Relaxed surfaces of CaHfB2O6 (R-3)

Miller indices refer to the conventional cell with roughly a = 4.9 Å, c = 16.0 Å. A slab's termination, or an adsorbate's site, needn't be the most stable one. Unless it was free, the lattice is the bulk crystal's, which may come from another functional.

A (10-17) slab (24 B, 12 Ca, 12 Hf and 72 O atoms), relaxed in r2SCAN:
120
Lattice="9.8482 0 0 -2.4621 11.2985 0 0 0 27.1409" pbc="T T F"
O 1.181 8.395 7.586
O 6.185 8.591 7.624
O -1.162 8.701 7.662
B 0.123 9.132 7.946
Ca -2.253 10.65 7.884
O 3.844 8.857 8.039
B 5.107 9.292 8.111
O 4.486 4.331 8.46
O -0.606 4.513 8.534
O 0.177 10.362 8.585
Hf 7.457 7.421 8.729
Hf 2.534 7.52 8.728
O 5.466 10.513 8.695
O 6.369 5.759 8.801
B 4.972 5.485 8.867
B 0.046 5.592 8.933
O 1.445 5.756 8.868
O 0.829 0.878 9.484
Ca 7.371 3.723 9.492
O 4.19 6.493 9.461
O -0.661 6.692 9.519
O 5.825 0.979 9.612
Ca 2.598 3.847 9.579
O 3.573 1.699 9.982
O 8.524 1.72 10.037
B 0.041 1.84 10.09
B 4.936 1.872 10.111
O 6.841 8.315 10.4
Hf 0.056 11.296 10.406
Hf 7.356 0.052 10.495
O 1.968 8.302 10.457
O 0.639 2.891 10.733
O 5.429 2.971 10.785
B 2.522 9.481 10.954
B 7.398 9.475 10.974
O -1.09 9.58 10.959
O 3.877 9.586 11.014
O 1.684 10.462 11.392
O 6.59 10.45 11.46
O 8.161 4.544 11.61
Ca 0.009 7.537 11.628
Ca 4.874 7.467 11.571
O 3.249 4.592 11.71
O 1.066 5.448 12.092
O 6.007 5.449 12.082
B 7.38 5.544 12.141
B 2.43 5.574 12.208
O 1.941 0.744 12.29
O 6.81 0.794 12.386
Hf -0.013 3.705 12.517
Hf 4.924 3.73 12.599
O 7.957 6.656 12.708
O 2.978 6.702 12.77
B 2.45 1.854 12.925
B 7.364 1.892 12.991
O 3.811 2.024 13.069
O 8.734 2.026 13.057
O 1.598 2.783 13.482
O 6.56 2.863 13.553
O 5.751 8.372 13.588
Ca -2.438 11.281 13.556
Ca 2.438 11.252 13.585
O 0.864 8.452 13.659
O -1.349 9.211 14.072
O 3.577 9.209 14.083
B 4.946 9.342 14.15
B 0.012 9.381 14.216
O -0.516 4.533 14.371
O 4.353 4.578 14.433
Hf 7.386 7.505 14.542
Hf 2.475 7.53 14.624
O 5.5 10.441 14.755
B 0.032 5.661 14.933
O 0.521 10.491 14.851
B 4.93 5.691 15
O 1.397 5.787 15.049
O 6.303 5.786 15.059
O -0.787 6.643 15.431
Ca 2.453 3.698 15.513
O 4.15 6.691 15.531
Ca 7.437 3.767 15.57
O 0.778 0.772 15.749
O 5.721 0.785 15.68
O 8.434 1.648 16.127
O 3.552 1.655 16.182
B -0.06 1.753 16.187
B 4.912 1.76 16.167
O 1.823 8.344 16.408
O 6.881 8.264 16.356
Hf 4.954 11.183 16.646
O 0.494 2.933 16.684
O 5.469 2.92 16.741
Hf -0.056 11.237 16.735
B 7.374 9.363 17.03
B 2.421 9.395 17.051
O 3.786 9.515 17.104
O -1.111 9.536 17.159
O 6.486 10.255 17.529
O 3.123 4.542 17.622
Ca -0.136 7.388 17.562
Ca 4.939 7.512 17.649
O 8.121 4.742 17.68
O 1.633 10.357 17.657
B 2.416 5.642 18.208
O 1.017 5.478 18.273
O 5.941 5.476 18.34
B 7.338 5.749 18.274
O 6.845 0.722 18.446
Hf -0.072 3.715 18.413
Hf 4.854 3.813 18.412
O 2.285 0.873 18.556
O 3.068 6.722 18.607
O 7.824 6.904 18.681
B 7.203 1.942 19.029
O 8.466 2.377 19.102
B 2.339 2.102 19.195
Ca 4.715 0.584 19.257
O 3.624 2.533 19.479
O 6.125 2.644 19.517
O 1.281 2.839 19.555
